Relaxed structures from a DFT study of these cases:
- bis(cyclopentadienyl)dimethylhafnium adsorbed on a full inhibitor layer of butanethiol (bound by BuSH + OH* → C4H9S* + H2O; 3.3 per nm²) on amorphous HfO2 with 6.7 OH per nm²
- the reaction [C4H9S]* + HfCp2Me2 → Me* + [C4H9S]Hf(C5H5)2Me (HfCp2Me2 = bis(cyclopentadienyl)dimethylhafnium) at a full inhibitor layer of butanethiol (bound by BuSH + OH* → C4H9S* + H2O; 3.3 per nm²) on amorphous HfO2 with 6.7 OH per nm²
- the reaction O-H* + HfCp2Me2 → O-Hf(C5H5)2Me* + CH4 (HfCp2Me2 = bis(cyclopentadienyl)dimethylhafnium) at a full inhibitor layer of butanethiol (bound by BuSH + OH* → C4H9S* + H2O; 3.3 per nm²) on amorphous HfO2 with 6.7 OH per nm²
- the reaction O-H* + HfCp2Me2 → O-Hf(C5H5)Me2* + CpH (HfCp2Me2 = bis(cyclopentadienyl)dimethylhafnium) at a full inhibitor layer of butanethiol (bound by BuSH + OH* → C4H9S* + H2O; 3.3 per nm²) on amorphous HfO2 with 6.7 OH per nm²
- bis(cyclopentadienyl)dimethylhafnium adsorbed on a full inhibitor layer of butanethiol (bound by BuSH + OH* → C4H9S* + H2O; 3.3 per nm²), less one molecule per cell, on amorphous HfO2 with 6.7 OH per nm²
- the reaction O-H* + HfCp2Me2 → O-Hf(C5H5)2Me* + CH4 (HfCp2Me2 = bis(cyclopentadienyl)dimethylhafnium) at a full inhibitor layer of butanethiol (bound by BuSH + OH* → C4H9S* + H2O; 3.3 per nm²), less one molecule per cell, on amorphous HfO2 with 6.7 OH per nm²
- the reaction O-H* + HfCp2Me2 → O-Hf(C5H5)Me2* + CpH (HfCp2Me2 = bis(cyclopentadienyl)dimethylhafnium) at a full inhibitor layer of butanethiol (bound by BuSH + OH* → C4H9S* + H2O; 3.3 per nm²), less one molecule per cell, on amorphous HfO2 with 6.7 OH per nm²
- the reaction [C4H9S]* + HfCp2Me2 → Me* + [C4H9S]Hf(C5H5)2Me (HfCp2Me2 = bis(cyclopentadienyl)dimethylhafnium) at a full inhibitor layer of butanethiol (bound by BuSH + OH* → C4H9S* + H2O; 3.3 per nm²), less one molecule per cell, on amorphous HfO2 with 6.7 OH per nm²

They can include metastable forms and reference structures, such as a clean host or a free molecule. Learned potentials proposed many of the starting structures, and made any amorphous part.

A slab (C24H54Hf29O60S3), relaxed in r2SCAN+rVV10 with the first 49 atoms held:
170
Lattice="11.0452 0 0 -0.3012 10.8186 0 0 0 32.5" pbc="T T F"
H 3.936 6.808 6
O 4.147 7.473 6.655
H 0.503 1.544 7.021
H 2.618 3.776 7.005
O 1.034 0.885 7.479
O 1.971 3.436 7.627
H 6.892 8.544 7.691
O 1.544 9.102 7.869
O 9.528 8.735 8.066
Hf 3.057 7.979 8.209
H 4.377 10.627 8.22
O 2.018 6.307 8.3
O 4.565 9.685 8.312
O 6.901 8.257 8.61
Hf -0.088 9.996 8.559
O 10.165 4.413 8.75
Hf 2.333 1.742 8.914
O 4.261 1.958 8.916
Hf 1.026 4.792 8.981
H 6.879 6.044 8.958
O 9.872 0.572 9.287
O 6.962 5.309 9.578
O 7.571 2.533 9.751
Hf 8.725 8.243 9.782
O 1.72 0.124 9.932
Hf 5.617 9.168 10.042
O 1.548 3.061 10.13
Hf 8.717 4.309 10.109
O 3.958 7.954 10.117
Hf 5.618 2.347 10.356
O 9.403 6.454 10.389
O 10.53 9.066 10.431
O 5.564 0.263 10.567
Hf 8.797 1.012 10.78
O 7.66 9.826 10.836
O 0.983 5.385 10.872
O 5.046 4.194 10.951
O 6.887 7.56 10.973
O 9.74 2.813 11.216
Hf 6.206 5.764 11.69
O 1.466 8.172 11.661
Hf 0.733 10.249 11.7
Hf -0.152 6.857 11.828
Hf 0.517 3.438 11.92
O 7.726 4.499 11.956
O 4.279 2.079 12.061
O 6.846 1.814 12.203
Hf 3.387 7.977 12.179
O 5.192 9.052 12.168
O 9.965 0.19 12.263
O 1.003 1.5 12.36
O 4.18 6.152 12.362
O 10.277 5.03 12.609
O 2.801 10.188 12.59
Hf 5.129 0.316 12.683
Hf 7.378 8.716 12.734
Hf 4.026 3.961 12.806
O 9.398 8.119 12.796
O 2.04 4.129 13.184
O 6.827 6.869 13.395
O 6.661 10.449 13.537
Hf 7.386 3.181 13.592
O 5.779 4.388 13.617
O 0.424 9.9 13.711
O 0.398 6.842 13.903
Hf 10.775 1.074 13.995
O 8.84 1.796 14.29
O -0.027 3.144 14.263
O 3.042 8.07 14.266
O 3.791 2.759 14.528
O 4.422 0.143 14.65
Hf 10.277 5.123 14.591
Hf 10.131 8.612 14.739
Hf 2.221 10.087 14.744
O 8.274 4.738 14.832
O 7.893 8.706 14.914
O 6.464 1.922 15.033
O 1.57 1.17 15.063
Hf 1.937 3.319 15.14
H 4.877 7.494 15.148
Hf 7.875 0.249 15.157
Hf 7.498 6.663 15.269
O 3.296 5.208 15.399
Hf 1.89 6.82 15.405
O 9.575 10.534 15.353
O 9.517 6.834 15.598
O 5.463 7.067 15.799
O 0.912 8.591 15.817
O 0.82 5.026 15.853
Hf 4.635 1.701 15.997
H 6.337 3.576 16.573
O 5.397 3.587 16.788
O 2.899 2.719 16.945
Hf 4.528 5.504 16.905
O 3.009 7.077 17.17
S 3.04 10.456 17.231
H 8.089 3.892 17.281
S 6.73 0.447 17.413
H 1.201 0.676 17.459
H 3.106 7.992 17.488
H 5.504 9.055 17.527
H 3.051 3.304 17.712
H 10.411 3.162 17.779
H 9.894 5.586 17.841
S 7.036 6.017 17.758
H 0.653 9.029 18.082
C 1.849 0.155 18.166
C 8.041 4.539 18.163
C 6.149 9.627 18.196
H 7.115 9.12 18.252
H 1.139 4.753 18.544
O 3.76 4.821 18.614
C 9.451 4.913 18.584
H 9.934 10.734 18.573
C 10.335 3.681 18.745
C 0.814 9.816 18.823
H 2.186 0.883 18.907
H 7.521 3.998 18.956
C 0.675 4.054 19.243
H 3.144 5.321 19.154
H 9.504 8.348 19.197
H 1.323 3.179 19.328
H 9.868 2.972 19.436
H 4.231 8.054 19.42
C 10.507 10.262 19.38
H 9.415 5.473 19.525
H 4.696 10.481 19.523
H 1.428 9.387 19.624
C 5.522 9.765 19.571
H 5.646 2.706 19.799
C 9.706 9.104 19.962
H 10.958 0.217 20.144
H 5.815 7.695 20.079
C 5.008 8.433 20.097
H 8.177 1.921 20.244
H 0.616 4.53 20.226
H 5.565 5.139 20.259
H 6.252 10.183 20.269
H 8.746 9.44 20.361
C 6.011 2.182 20.671
H 10.254 8.614 20.772
C 7.338 1.763 20.903
C 5.714 5.287 21.318
H 9.287 4.164 21.376
H 7.695 6.293 21.432
C 4.445 8.553 21.506
H 3.642 9.295 21.541
C 5.227 1.768 21.779
H 4.166 1.926 21.899
C 6.82 5.912 21.937
H 4.051 7.601 21.863
C 7.378 1.095 22.149
H 3.84 4.445 22.185
H 5.221 8.875 22.205
C 4.793 4.93 22.337
C 9.002 3.874 22.392
H 8.26 0.689 22.621
H 9.583 2.978 22.638
Hf 6.801 3.498 22.649
C 6.073 1.086 22.684
H 9.331 4.682 23.054
C 6.591 5.929 23.33
H 5.779 0.661 23.63
C 5.337 5.329 23.578
H 7.273 6.3 24.08
H 4.89 5.177 24.548
C 6.877 3.025 24.839
H 7.544 2.174 25.019
H 5.913 2.769 25.291
H 7.271 3.879 25.4

A slab (C24H54Hf29O60S3), relaxed in r2SCAN+rVV10 with the first 49 atoms held:
170
Lattice="11.0452 0 0 -0.3012 10.8186 0 0 0 32.5" pbc="T T F"
H 3.936 6.808 6
O 4.147 7.473 6.655
H 0.503 1.544 7.021
H 2.618 3.776 7.005
O 1.034 0.885 7.479
O 1.971 3.436 7.627
H 6.892 8.544 7.691
O 1.544 9.102 7.869
O 9.528 8.735 8.066
Hf 3.057 7.979 8.209
H 4.377 10.627 8.22
O 2.018 6.307 8.3
O 4.565 9.685 8.312
O 6.901 8.257 8.61
Hf -0.088 9.996 8.559
O 10.165 4.413 8.75
Hf 2.333 1.742 8.914
O 4.261 1.958 8.916
Hf 1.026 4.792 8.981
H 6.879 6.044 8.958
O 9.872 0.572 9.287
O 6.962 5.309 9.578
O 7.571 2.533 9.751
Hf 8.725 8.243 9.782
O 1.72 0.124 9.932
Hf 5.617 9.168 10.042
O 1.548 3.061 10.13
Hf 8.717 4.309 10.109
O 3.958 7.954 10.117
Hf 5.618 2.347 10.356
O 9.403 6.454 10.389
O 10.53 9.066 10.431
O 5.564 0.263 10.567
Hf 8.797 1.012 10.78
O 7.66 9.826 10.836
O 0.983 5.385 10.872
O 5.046 4.194 10.951
O 6.887 7.56 10.973
O 9.74 2.813 11.216
Hf 6.206 5.764 11.69
O 1.466 8.172 11.661
Hf 0.733 10.249 11.7
Hf -0.152 6.857 11.828
Hf 0.517 3.438 11.92
O 7.726 4.499 11.956
O 4.279 2.079 12.061
O 6.846 1.814 12.203
Hf 3.387 7.977 12.179
O 5.192 9.052 12.168
O 9.966 0.189 12.262
O 1.004 1.5 12.359
O 4.178 6.15 12.359
O 10.282 5.031 12.61
O 2.801 10.185 12.587
Hf 5.134 0.316 12.678
Hf 7.379 8.717 12.735
Hf 4.024 3.963 12.804
O 9.398 8.117 12.799
O 2.039 4.126 13.185
O 6.816 6.873 13.395
O 6.663 10.45 13.537
Hf 7.382 3.182 13.598
O 5.775 4.388 13.62
O 0.427 9.896 13.711
O 0.401 6.846 13.909
Hf 10.778 1.073 13.994
O 8.84 1.795 14.285
O -0.027 3.142 14.269
O 3.039 8.07 14.266
O 3.79 2.763 14.533
O 4.424 0.149 14.636
Hf 10.283 5.128 14.593
Hf 10.137 8.609 14.745
Hf 2.228 10.084 14.738
O 8.28 4.746 14.804
O 7.897 8.707 14.915
O 1.578 1.165 15.058
O 6.465 1.918 15.052
Hf 1.931 3.318 15.145
Hf 7.882 0.25 15.156
H 4.89 7.546 15.192
Hf 7.498 6.662 15.264
O 3.301 5.211 15.399
Hf 1.893 6.826 15.416
O 9.58 10.534 15.35
O 9.516 6.832 15.601
O 5.473 7.092 15.826
O 0.915 8.597 15.83
O 0.825 5.029 15.858
Hf 4.625 1.702 15.989
H 6.316 3.543 16.733
O 5.358 3.563 16.835
O 2.873 2.697 16.945
Hf 4.531 5.508 16.902
H 8.152 3.909 17.062
O 3.028 7.096 17.169
S 3.091 10.425 17.22
H 1.101 0.299 17.418
S 6.778 0.443 17.426
H 3.145 8.02 17.456
H 10.295 2.965 17.749
H 3.018 3.294 17.703
S 7.051 5.945 17.721
H 7.128 8.975 17.801
C 8.026 4.426 18.019
H 9.927 5.437 17.982
C 1.869 0.031 18.146
H 5.414 9.251 18.131
C 6.418 9.644 18.292
H 0.862 8.844 18.439
C 9.39 4.718 18.612
O 3.689 4.87 18.601
H 2.105 0.92 18.73
C 10.202 3.435 18.739
H 7.447 3.796 18.691
H 1.083 4.388 18.653
H 3.036 5.423 19.038
C 1.106 9.722 19.048
H 10.141 10.474 19.186
C 0.539 3.701 19.306
H 9.661 2.718 19.366
H 1.121 2.785 19.396
H 4.926 7.558 19.528
H 9.268 5.182 19.596
H 1.919 9.435 19.725
H 6.522 2.021 19.751
C 6.747 9.773 19.771
H 4.357 0.589 19.941
C -0.11 10.143 19.868
H 7.752 10.193 19.875
H 3.493 3.125 20.12
H 7.358 7.723 20.064
H 10.109 8.159 20.165
H 6.061 10.488 20.239
H 0.475 4.152 20.3
H 5.492 4.409 20.425
H 0.458 0.195 20.48
C 5.259 7.842 20.529
C 6.662 8.438 20.512
C 6.713 2.557 20.67
C 3.837 1.022 20.785
C 10.422 9.022 20.76
C 3.364 2.358 20.87
H 4.535 8.557 20.929
C 6.168 3.82 21.03
H 5.22 6.941 21.145
H 0.157 8.685 21.447
H 9.568 9.339 21.361
H 6.998 8.595 21.542
C 7.558 2.131 21.719
H 8.101 1.2 21.759
C 3.467 0.353 21.976
C 2.72 2.509 22.117
H 3.391 10.147 22.227
C 6.678 4.161 22.302
H 2.277 3.416 22.498
Hf 5.178 2.129 22.558
C 7.525 3.115 22.731
C 2.788 1.273 22.8
H 6.437 5.048 22.868
H 5.972 10.318 22.897
C 5.995 0.309 23.582
H 8.029 3.06 23.684
H 2.414 1.077 23.794
H 6.89 0.549 24.167
H 4.234 4.29 24.186
H 4.949 10.712 24.27
C 4.671 3.306 24.394
H 3.949 2.767 25.015
H 5.566 3.482 25

A slab (C12H38Hf28O60S3), relaxed in r2SCAN+rVV10 with the first 49 atoms held:
141
Lattice="11.0452 0 0 -0.3012 10.8186 0 0 0 30" pbc="T T F"
H 3.936 6.808 6
O 4.147 7.473 6.655
H 0.503 1.544 7.021
H 2.618 3.776 7.005
O 1.034 0.885 7.479
O 1.971 3.436 7.627
H 6.892 8.544 7.691
O 1.544 9.102 7.87
O 9.528 8.735 8.066
Hf 3.057 7.979 8.209
H 4.377 10.627 8.22
O 2.018 6.307 8.3
O 4.565 9.685 8.312
O 6.901 8.257 8.61
Hf -0.088 9.996 8.559
O 10.165 4.413 8.75
Hf 2.333 1.742 8.914
O 4.261 1.958 8.916
Hf 1.026 4.792 8.981
H 6.879 6.044 8.958
O 9.872 0.572 9.287
O 6.962 5.309 9.578
O 7.571 2.533 9.751
Hf 8.725 8.243 9.782
O 1.72 0.124 9.932
Hf 5.617 9.168 10.042
O 1.548 3.061 10.13
Hf 8.717 4.309 10.109
O 3.958 7.954 10.117
Hf 5.618 2.347 10.356
O 9.403 6.454 10.389
O 10.53 9.066 10.431
O 5.564 0.263 10.567
Hf 8.797 1.012 10.78
O 7.66 9.826 10.836
O 0.983 5.385 10.872
O 5.046 4.194 10.951
O 6.887 7.56 10.973
O 9.74 2.813 11.216
Hf 6.206 5.764 11.69
O 1.466 8.172 11.661
Hf 0.733 10.249 11.7
Hf -0.152 6.857 11.828
Hf 0.517 3.438 11.92
O 7.726 4.499 11.956
O 4.279 2.079 12.061
O 6.846 1.814 12.203
Hf 3.387 7.977 12.179
O 5.192 9.052 12.168
O 9.97 0.191 12.261
O 1.007 1.501 12.36
O 4.18 6.151 12.359
O 10.276 5.032 12.611
O 2.802 10.185 12.59
Hf 5.133 0.318 12.681
Hf 7.377 8.714 12.736
Hf 4.022 3.962 12.8
O 9.396 8.122 12.795
O 2.037 4.137 13.185
O 6.83 6.866 13.401
O 6.664 10.45 13.533
Hf 7.383 3.183 13.592
O 5.775 4.388 13.609
O 0.427 9.899 13.712
O 0.389 6.849 13.906
Hf 10.781 1.074 13.994
O 8.841 1.795 14.278
O -0.027 3.143 14.258
O 3.036 8.065 14.262
O 3.783 2.77 14.527
O 4.42 0.161 14.639
Hf 10.269 5.127 14.593
Hf 10.132 8.611 14.739
Hf 2.23 10.086 14.74
O 8.266 4.738 14.843
O 7.893 8.708 14.916
O 6.46 1.921 15.027
Hf 7.884 0.254 15.148
O 1.578 1.163 15.066
Hf 1.929 3.324 15.144
H 4.879 7.493 15.161
Hf 7.491 6.663 15.28
O 3.28 5.205 15.426
Hf 1.883 6.827 15.41
O 9.578 10.536 15.353
O 9.512 6.835 15.604
O 0.811 5.032 15.848
O 5.466 7.066 15.812
O 0.911 8.601 15.822
Hf 4.628 1.717 15.988
H 6.329 3.608 16.567
O 5.386 3.608 16.771
Hf 4.492 5.523 16.939
O 2.879 2.701 16.95
H 10.522 3.098 17.08
O 3.014 7.095 17.156
S 3.125 10.412 17.228
H 1.176 0.363 17.4
S 6.762 0.533 17.398
H 8.04 3.912 17.4
H 3.117 7.996 17.507
H 3.025 3.326 17.689
S 7 6.048 17.793
H 9.34 2.113 17.949
H 9.886 5.485 17.91
H 5.702 9.135 17.929
C 10.283 2.655 18.053
C 1.584 10.807 18.139
H 0.975 8.759 18.173
H 0.014 1.926 18.279
C 7.98 4.574 18.267
H 7.406 9.375 18.354
C 6.408 9.819 18.403
O 3.682 4.829 18.628
H 10.034 10.25 18.561
C 9.38 4.951 18.722
H 2.114 0.808 18.823
C 1.013 9.602 18.867
C 10.213 3.735 19.127
H 7.429 4.049 19.051
H 9.918 7.842 19.14
H 4.16 4.39 19.334
H 0.178 4.082 19.361
C 10.644 9.86 19.385
H 9.311 5.652 19.559
H 1.671 9.312 19.695
C 6.016 10.096 19.844
C 10.007 8.589 19.932
H 4.98 10.455 19.871
H 9.808 3.299 20.048
H 7.127 1.251 20.104
H 10.66 10.643 20.152
H 9.005 8.766 20.331
H 6.027 9.134 20.371
H 7.972 10.789 20.416
C 7.228 0.264 20.566
H 10.612 8.153 20.731
C 6.925 0.349 22.055
H 5.885 0.638 22.227
H 6.78 10.202 22.543
H 7.561 1.082 22.554

A slab (C24H54Hf29O60S3), relaxed in r2SCAN+rVV10 with the first 49 atoms held:
170
Lattice="11.0452 0 0 -0.3012 10.8186 0 0 0 32.5" pbc="T T F"
H 3.936 6.808 6
O 4.147 7.473 6.655
H 0.503 1.544 7.021
H 2.618 3.776 7.005
O 1.034 0.885 7.479
O 1.971 3.436 7.627
H 6.892 8.544 7.691
O 1.544 9.102 7.869
O 9.528 8.735 8.066
Hf 3.057 7.979 8.209
H 4.377 10.627 8.22
O 2.018 6.307 8.3
O 4.565 9.685 8.312
O 6.901 8.257 8.61
Hf -0.088 9.996 8.559
O 10.165 4.413 8.75
Hf 2.333 1.742 8.914
O 4.261 1.958 8.916
Hf 1.026 4.792 8.981
H 6.879 6.044 8.958
O 9.872 0.572 9.287
O 6.962 5.309 9.578
O 7.571 2.533 9.751
Hf 8.725 8.243 9.782
O 1.72 0.124 9.932
Hf 5.617 9.168 10.042
O 1.548 3.061 10.13
Hf 8.717 4.309 10.109
O 3.958 7.954 10.117
Hf 5.618 2.347 10.356
O 9.403 6.454 10.389
O 10.53 9.066 10.431
O 5.564 0.263 10.567
Hf 8.797 1.012 10.78
O 7.66 9.826 10.836
O 0.983 5.385 10.872
O 5.046 4.194 10.951
O 6.887 7.56 10.973
O 9.74 2.813 11.216
Hf 6.206 5.764 11.69
O 1.466 8.172 11.661
Hf 0.733 10.249 11.7
Hf -0.152 6.857 11.828
Hf 0.517 3.438 11.92
O 7.726 4.499 11.956
O 4.279 2.079 12.061
O 6.846 1.814 12.203
Hf 3.387 7.977 12.179
O 5.192 9.052 12.168
O 9.976 0.193 12.257
O 1.014 1.503 12.362
O 4.18 6.151 12.36
O 10.275 5.033 12.606
O 2.802 10.184 12.593
Hf 5.134 0.315 12.681
Hf 7.375 8.709 12.739
Hf 4.026 3.962 12.799
O 9.394 8.121 12.796
O 2.042 4.148 13.185
O 6.818 6.867 13.404
O 6.663 10.449 13.532
Hf 7.39 3.184 13.585
O 5.777 4.383 13.607
O 0.429 9.9 13.709
O 0.389 6.849 13.909
Hf 10.785 1.077 13.995
O -0.021 3.15 14.246
O 8.845 1.798 14.283
O 3.034 8.064 14.265
O 3.781 2.779 14.534
O 4.418 0.151 14.646
Hf 10.26 5.135 14.592
Hf 10.135 8.606 14.741
Hf 2.225 10.075 14.74
O 8.26 4.739 14.837
O 7.887 8.71 14.92
O 6.463 1.919 15.018
Hf 7.886 0.247 15.148
O 1.562 1.164 15.08
Hf 1.925 3.349 15.137
H 4.864 7.464 15.19
Hf 7.483 6.664 15.289
O 9.58 10.533 15.35
Hf 1.894 6.808 15.418
O 3.246 5.19 15.48
O 9.506 6.837 15.603
O 5.459 7.048 15.841
O 0.914 8.606 15.819
O 0.779 5.032 15.864
Hf 4.64 1.714 15.975
H 6.301 3.625 16.457
O 5.38 3.6 16.741
H 9.584 2.61 16.893
O 2.923 2.756 16.948
Hf 4.51 5.509 17.019
H 8.003 3.904 17.176
O 2.996 7.111 17.161
H 1.066 0.238 17.281
S 3.077 10.444 17.269
S 6.754 0.485 17.397
H 0.151 2.998 17.494
H 3.125 8.016 17.492
H 2.441 2.245 17.604
C 10.264 2.475 17.74
H 10.471 1.408 17.813
S 7.055 6.014 17.785
H 5.644 9.07 17.756
C 7.841 4.403 18.134
H 9.962 9.78 18.085
C 1.452 10.755 18.072
H 1.117 8.652 18.181
H 7.343 9.24 18.221
H 9.878 5.075 18.342
C 6.354 9.701 18.293
H 7.112 3.819 18.693
H 1.857 0.775 18.772
O 4.051 5.113 18.849
C 0.922 9.529 18.8
C 9.155 4.457 18.886
C 9.682 3.026 19.036
H 10.148 7.453 18.981
C 10.461 9.592 19.045
H 1.077 4.614 19.095
H 5.364 2.56 19.157
H 8.864 2.377 19.368
H 1.922 7.07 19.649
C 9.939 8.293 19.649
H 1.457 9.394 19.746
C 5.944 9.874 19.744
H 10.211 10.442 19.691
H 10.441 2.99 19.82
H 8.861 8.319 19.813
H 4.944 10.322 19.785
H 9.014 4.926 19.864
C 1.32 4.982 20.081
H 7.287 0.885 20.167
C 5.114 2.707 20.198
H 5.856 8.868 20.173
H 3.148 1.673 20.378
C 1.765 6.29 20.375
H 7.911 10.256 20.522
H 10.422 8.077 20.605
C 6.91 10.696 20.586
Hf 3.723 4.76 20.729
C 3.926 2.27 20.83
H 6.805 3.933 20.961
C 5.865 3.433 21.139
H 6.026 6.316 21.191
H 4.622 7.386 21.17
H 0.927 0.701 21.322
C 1.326 4.239 21.284
H 1.053 3.2 21.397
C 4.995 6.428 21.545
C 2.042 6.358 21.758
C 6.468 10.781 22.04
H 5.788 0.437 22.117
H 1.999 10.702 22.103
C 1.236 0.1 22.176
C 3.973 2.691 22.186
H 0.368 9.99 22.178
C 1.776 5.09 22.322
H 2.413 7.22 22.289
C 5.159 3.424 22.37
H 6.399 9.786 22.486
H 7.468 0.554 22.636
H 5.031 6.504 22.637
H 3.218 2.501 22.933
H 1.037 0.647 23.096
H 5.477 3.904 23.283
H 1.902 4.817 23.359

A slab (C23H50Hf29O60S3), relaxed in r2SCAN+rVV10 with the first 49 atoms held:
165
Lattice="11.0452 0 0 -0.3012 10.8186 0 0 0 32.5" pbc="T T F"
H 3.936 6.808 6
O 4.147 7.473 6.655
H 0.503 1.544 7.021
H 2.618 3.776 7.005
O 1.034 0.885 7.479
O 1.971 3.436 7.627
H 6.892 8.544 7.691
O 1.544 9.102 7.869
O 9.528 8.735 8.066
Hf 3.057 7.979 8.209
H 4.377 10.627 8.22
O 2.018 6.307 8.3
O 4.565 9.685 8.312
O 6.901 8.257 8.61
Hf -0.088 9.996 8.559
O 10.165 4.413 8.75
Hf 2.333 1.742 8.914
O 4.261 1.958 8.916
Hf 1.026 4.792 8.981
H 6.879 6.044 8.958
O 9.872 0.572 9.287
O 6.962 5.309 9.578
O 7.571 2.533 9.751
Hf 8.725 8.243 9.782
O 1.72 0.124 9.932
Hf 5.617 9.168 10.042
O 1.548 3.061 10.13
Hf 8.717 4.309 10.109
O 3.958 7.954 10.117
Hf 5.618 2.347 10.356
O 9.403 6.454 10.389
O 10.53 9.066 10.431
O 5.564 0.263 10.567
Hf 8.797 1.012 10.78
O 7.66 9.826 10.836
O 0.983 5.385 10.872
O 5.046 4.194 10.951
O 6.887 7.56 10.973
O 9.74 2.813 11.216
Hf 6.206 5.764 11.69
O 1.466 8.172 11.661
Hf 0.733 10.249 11.7
Hf -0.152 6.857 11.828
Hf 0.517 3.438 11.92
O 7.726 4.499 11.956
O 4.279 2.079 12.061
O 6.846 1.814 12.203
Hf 3.387 7.977 12.179
O 5.192 9.052 12.168
O 9.973 0.194 12.259
O 1.014 1.503 12.364
O 4.18 6.15 12.362
O 10.274 5.031 12.606
O 2.801 10.184 12.595
Hf 5.139 0.317 12.681
Hf 7.375 8.71 12.739
Hf 4.028 3.962 12.799
O 9.393 8.121 12.797
O 2.042 4.143 13.184
O 6.818 6.865 13.402
O 6.667 10.45 13.531
Hf 7.39 3.185 13.587
O 5.778 4.384 13.607
O 0.426 9.9 13.71
O 0.385 6.847 13.907
Hf 10.784 1.075 13.996
O 8.846 1.798 14.289
O -0.022 3.149 14.25
O 3.036 8.062 14.262
O 3.788 2.779 14.536
O 4.424 0.148 14.645
Hf 10.259 5.133 14.592
Hf 10.132 8.605 14.742
Hf 2.225 10.075 14.736
O 8.26 4.735 14.843
O 7.883 8.707 14.92
O 6.463 1.915 15.012
Hf 7.885 0.25 15.149
O 1.563 1.165 15.078
Hf 1.926 3.346 15.132
H 4.853 7.438 15.178
Hf 7.48 6.658 15.284
Hf 1.893 6.806 15.411
O 9.578 10.533 15.353
O 3.249 5.187 15.467
O 9.504 6.834 15.605
O 5.448 7.025 15.83
O 0.912 8.6 15.815
O 0.78 5.028 15.86
Hf 4.649 1.713 15.973
H 6.337 3.615 16.542
O 5.403 3.585 16.778
O 2.932 2.765 16.941
Hf 4.502 5.489 17.014
O 2.986 7.099 17.156
S 3.09 10.436 17.243
H 1.129 0.393 17.366
S 6.77 0.499 17.415
H 8.119 3.954 17.37
H 9.719 2.449 17.546
H 3.094 8 17.501
H 2.445 2.294 17.623
H 5.719 9.043 17.641
H 0.182 3.357 17.758
S 7.022 6.052 17.78
H 0.986 8.75 18.119
C 1.518 10.816 18.115
H 7.375 9.256 18.226
C 6.367 9.679 18.245
C 10.481 2.743 18.274
C 7.91 4.533 18.273
H 9.943 10.142 18.313
H 9.872 5.405 18.385
H 10.955 1.824 18.617
C 0.923 9.598 18.804
H 2.035 0.773 18.855
H 7.221 3.953 18.892
O 4.016 5.132 18.85
H 9.941 7.719 18.886
C 9.2 4.819 19.023
H 4.457 2.364 19.19
C 10.5 9.783 19.188
C 9.891 3.522 19.443
H 1.434 6.498 19.402
C 9.903 8.47 19.679
H 1.509 9.348 19.692
C 5.855 9.773 19.671
H 4.821 10.137 19.66
H 8.976 5.434 19.899
H 9.178 2.89 19.987
H 3.548 8.023 19.997
H 8.858 8.57 19.979
H 10.402 10.559 19.957
H 1.913 2.62 20.082
H 10.693 3.761 20.149
H 5.827 8.747 20.062
H 6.952 0.858 20.249
C 4.149 2.551 20.208
C 1.906 6.57 20.371
H 10.461 8.079 20.533
H 7.737 10.338 20.554
C 6.686 10.642 20.603
C 2.816 2.709 20.67
C 3.024 7.374 20.682
Hf 3.817 4.987 20.772
H 6.649 5.08 20.891
H 6.05 6.727 21.036
C 5.011 2.8 21.291
H 6.088 2.792 21.26
C 5.878 5.697 21.364
C 1.57 5.828 21.524
H 0.754 5.127 21.61
C 3.37 7.143 22.034
C 6.187 10.558 22.039
H 5.437 0.034 22.102
C 2.868 3.002 22.056
C 4.221 3.08 22.435
H 6.062 5.663 22.444
H 6.275 9.538 22.421
C 2.475 6.187 22.557
H 4.188 7.605 22.564
H 7.055 0.394 22.705
H 2.018 3.164 22.699
H 4.596 3.318 23.419
H 2.481 5.792 23.562
